Relaxed structures: Fm-3m TiN(100) on Fd-3m MgRh2O4(100)

4 cells of TiN(100) on 1 of MgRh2O4(100), with [01-1] along [011]; the film is strained by +0.7% and +0.7% in the plane and −0.1% along its normal. The learned potential PET-MAD placed the film on the substrate, for up to three pairs of terminations. DFT then relaxed up to 6 Å on each side of the interface, with the rest of the substrate held and the rest of the film rigid, and the same atoms of each slab alone.

The interface (11 Mg, 24 N, 44 O, 22 Rh and 24 Ti atoms), relaxed in r2SCAN+rVV10:
125
Lattice="6.029 0 0 0 6.029 0 0 0 50.4" pbc="T T F"
O 1.213 0.339 7.176
O 4.456 1.802 7.843
Rh 2.657 1.122 7.888
Mg 5.794 0.157 8.46
Rh 1.586 2.942 9.638
Rh 4.557 2.853 9.59
O 3.095 4.239 9.579
O 0.013 4.351 9.588
O 0.091 1.558 9.793
O 3.018 1.564 9.782
Mg 2.998 5.821 10.708
O 1.377 3.05 11.675
O 4.663 3.058 11.659
Rh 0.003 4.541 11.708
O 4.65 0.009 11.831
Rh 0.015 1.52 11.777
O 1.392 0.005 11.85
Mg 3.034 3.009 12.801
O 0 1.392 13.801
O 0 4.637 13.801
Rh 1.507 0 13.883
Rh 4.522 0 13.883
O 3.015 1.392 13.964
O 3.015 4.637 13.964
Mg 0 3.015 14.949
O 1.623 0 15.933
O 4.407 0 15.933
Rh 3.015 1.507 16.014
Rh 3.015 4.522 16.014
O 1.623 3.015 16.096
O 4.407 3.015 16.096
Mg 0 0 17.08
O 3.015 1.623 18.065
Rh 1.507 3.015 18.146
Rh 4.522 3.015 18.146
O 3.015 4.407 18.065
O 0 1.623 18.228
O 0 4.407 18.228
Mg 3.015 0 19.212
O 1.392 3.015 20.196
O 4.637 3.015 20.196
Rh 0 1.507 20.278
Rh 0 4.522 20.278
O 1.392 0 20.359
O 4.637 0 20.359
Mg 3.015 3.015 21.343
O 0 1.392 22.328
O 0 4.637 22.328
Rh 1.507 0 22.409
Rh 4.522 0 22.409
O 3.015 1.392 22.491
O 3.015 4.637 22.491
Mg 0 3.015 23.475
O 1.623 0 24.459
O 4.407 0 24.459
Rh 3.015 1.507 24.541
Rh 3.015 4.522 24.541
O 1.623 3.015 24.622
O 4.407 3.015 24.622
Mg 6.027 6.027 25.62
O 3.015 1.626 26.591
O 3.015 4.399 26.59
O 6.028 1.651 26.734
Rh 1.503 3.013 26.668
Rh 4.532 3.012 26.676
O 6.028 4.373 26.733
Mg 3.109 6.026 27.725
O 1.383 3.01 28.695
O 4.729 3.01 28.711
O 4.779 6.025 28.717
Rh 0.042 1.456 28.834
Rh 0.042 4.564 28.834
O 1.383 6.025 28.778
Mg 3.052 3.005 29.631
O 3.025 1.431 30.72
O 3.024 4.577 30.721
Rh 1.361 6.022 30.723
Ti 3.138 1.51 32.463
Ti 3.138 4.49 32.463
Ti 0.069 1.496 32.619
N 4.626 3 32.649
Ti 0.069 4.504 32.621
N 1.569 3 32.699
N 1.574 6.014 32.735
N 4.605 6.015 32.724
N 0.088 1.489 34.704
N 0.088 4.51 34.704
Ti 1.621 6.014 34.742
N 3.097 1.49 34.759
Ti 1.583 2.999 34.76
Ti 4.597 3 34.794
N 3.097 4.51 34.759
Ti 4.607 6.014 34.769
Ti 0.075 1.508 36.846
Ti 0.075 4.49 36.845
Ti 3.115 1.511 36.872
N 1.601 2.999 36.888
N 4.606 2.999 36.894
Ti 3.114 4.488 36.872
N 1.593 6.014 36.864
N 4.604 6.014 36.891
N 0.088 1.492 38.97
N 3.103 1.492 38.97
Ti 1.593 3 38.998
Ti 4.607 3 38.998
N 0.088 4.507 38.97
N 3.103 4.507 38.97
Ti 1.593 6.015 38.998
Ti 4.607 6.015 38.998
Ti 0.087 1.491 41.074
Ti 3.101 1.491 41.074
N 1.596 2.999 41.094
N 4.61 2.999 41.094
Ti 0.087 4.506 41.074
Ti 3.101 4.506 41.074
N 1.596 6.013 41.094
N 4.61 6.013 41.094
Ti 1.596 2.998 43.068
Ti 4.61 2.998 43.068
Ti 1.596 6.013 43.068
Ti 4.61 6.013 43.068
N 0.09 1.493 43.243
N 3.105 1.493 43.243
N 0.09 4.507 43.243
N 3.105 4.507 43.243

The strained slab of Fm-3m TiN(100) alone (24 N and 24 Ti atoms), relaxed in r2SCAN+rVV10:
48
Lattice="6.029 0 0 0 6.029 0 0 0 24" pbc="T T F"
N 1.584 0.099 6.701
N 4.598 0.1 6.701
N 1.584 3.114 6.701
N 4.598 3.114 6.7
Ti 0.077 1.606 6.864
Ti 3.091 1.607 6.864
Ti 0.076 4.621 6.864
Ti 3.09 4.621 6.864
N 0.076 1.607 8.833
N 3.091 1.607 8.833
N 0.076 4.621 8.833
N 3.091 4.621 8.833
Ti 1.583 0.1 8.868
Ti 4.598 0.099 8.868
Ti 1.583 3.114 8.868
Ti 4.598 3.114 8.868
Ti 0.077 1.607 10.922
Ti 3.091 1.607 10.922
Ti 0.076 4.621 10.922
Ti 3.091 4.621 10.922
N 1.584 0.1 10.972
N 4.598 0.1 10.972
N 1.584 3.114 10.972
N 4.598 3.114 10.973
N 0.078 1.607 13.041
N 3.092 1.607 13.041
N 0.078 4.621 13.041
N 3.092 4.621 13.041
Ti 1.583 0.1 13.07
Ti 4.597 0.1 13.07
Ti 1.583 3.115 13.07
Ti 4.597 3.115 13.07
Ti 0.076 1.606 15.145
Ti 3.091 1.606 15.145
Ti 0.076 4.62 15.145
Ti 3.091 4.62 15.145
N 1.585 0.099 15.165
N 4.6 0.099 15.165
N 1.585 3.114 15.165
N 4.6 3.114 15.165
Ti 1.586 0.098 17.139
Ti 4.6 0.098 17.139
Ti 1.586 3.113 17.139
Ti 4.6 3.113 17.139
N 0.08 1.608 17.314
N 3.095 1.608 17.314
N 0.08 4.622 17.314
N 3.095 4.622 17.314

The interface (11 Mg, 24 N, 44 O, 22 Rh and 24 Ti atoms), relaxed in r2SCAN+rVV10:
125
Lattice="6.029 0 0 0 6.029 0 0 0 50.4" pbc="T T F"
O 4.646 0.403 7.083
Rh 3.31 1.569 7.499
O 1.822 2.651 7.594
Mg 5.857 5.991 8.476
O 3.011 1.567 9.49
Rh 4.463 2.939 9.504
Rh 1.51 2.958 9.466
O 5.999 4.333 9.518
O 6.012 1.563 9.583
O 2.999 4.285 9.562
Mg 2.999 5.911 10.585
Rh 6.028 1.499 11.619
O 1.368 3.013 11.566
O 4.668 3.011 11.555
Rh 6.025 4.514 11.605
O 1.373 6.025 11.701
O 4.634 6.024 11.698
Mg 3.006 3.018 12.669
Rh 1.507 0 13.743
Rh 4.522 0 13.743
O 0 1.392 13.662
O 0 4.637 13.662
O 3.015 1.392 13.824
O 3.015 4.637 13.824
Mg 0 3.015 14.809
O 1.623 0 15.793
O 4.407 0 15.793
Rh 3.015 1.507 15.875
Rh 3.015 4.522 15.875
O 1.623 3.015 15.956
O 4.407 3.015 15.956
Mg 0 0 16.94
O 3.015 1.623 17.925
O 3.015 4.407 17.925
Rh 1.507 3.015 18.006
Rh 4.522 3.015 18.006
O 0 1.623 18.088
O 0 4.407 18.088
Mg 3.015 0 19.072
Rh 0 1.507 20.138
O 1.392 3.015 20.056
O 4.637 3.015 20.056
Rh 0 4.522 20.138
O 1.392 0 20.219
O 4.637 0 20.219
Mg 3.015 3.015 21.204
O 0 1.392 22.188
O 0 4.637 22.188
Rh 1.507 0 22.269
Rh 4.522 0 22.269
O 3.015 1.392 22.351
O 3.015 4.637 22.351
Mg 0 3.015 23.335
O 1.623 0 24.32
O 4.407 0 24.32
Rh 3.015 1.507 24.401
Rh 3.015 4.522 24.401
O 1.623 3.015 24.482
O 4.407 3.015 24.482
Mg 6.025 0.001 25.487
O 3.019 1.631 26.446
O 3.018 4.39 26.447
Rh 1.512 3.013 26.534
Rh 4.534 3.012 26.533
O 0.01 1.645 26.642
O 0.01 4.397 26.626
Mg 3.08 0.004 27.586
O 1.408 3.009 28.563
O 4.689 3.017 28.573
O 4.723 5.998 28.608
Rh 0.031 1.438 28.691
Rh 0.016 4.525 28.657
O 1.436 6.014 28.734
Mg 3.038 3.023 29.552
O 2.999 1.527 30.719
O 0.139 4.638 30.658
Rh 1.554 0.091 30.763
Ti 3.116 1.583 32.524
Ti 0.062 4.585 32.453
N 4.599 3.092 32.703
N 1.589 0.074 32.8
N 4.599 0.074 32.784
Ti 0.055 1.61 32.823
N 1.584 3.095 32.779
Ti 3.12 4.578 32.864
Ti 1.581 0.08 34.847
N 0.079 1.586 34.813
N 3.095 1.59 34.838
N 0.076 4.599 34.836
N 3.092 4.601 34.831
Ti 4.607 0.079 34.859
Ti 1.58 3.096 34.853
Ti 4.601 3.095 34.872
Ti 0.076 1.589 36.917
Ti 3.092 4.601 36.919
N 1.584 0.08 36.961
N 4.6 0.081 36.978
Ti 3.1 1.595 36.969
N 1.583 3.094 36.976
N 4.6 3.095 36.976
Ti 0.069 4.594 36.974
Ti 1.584 0.081 39.085
Ti 4.598 0.081 39.085
N 0.079 1.587 39.056
N 3.093 1.587 39.056
Ti 1.584 3.095 39.085
Ti 4.598 3.095 39.085
N 0.079 4.602 39.056
N 3.093 4.602 39.056
N 1.587 0.08 41.18
N 4.601 0.08 41.18
Ti 0.077 1.587 41.16
Ti 3.092 1.587 41.16
N 1.587 3.094 41.18
N 4.601 3.094 41.18
Ti 0.077 4.601 41.16
Ti 3.092 4.601 41.16
Ti 1.587 0.079 43.154
Ti 4.601 0.079 43.154
Ti 1.587 3.093 43.154
Ti 4.601 3.093 43.154
N 0.081 1.588 43.329
N 3.096 1.588 43.329
N 0.081 4.603 43.329
N 3.096 4.603 43.329
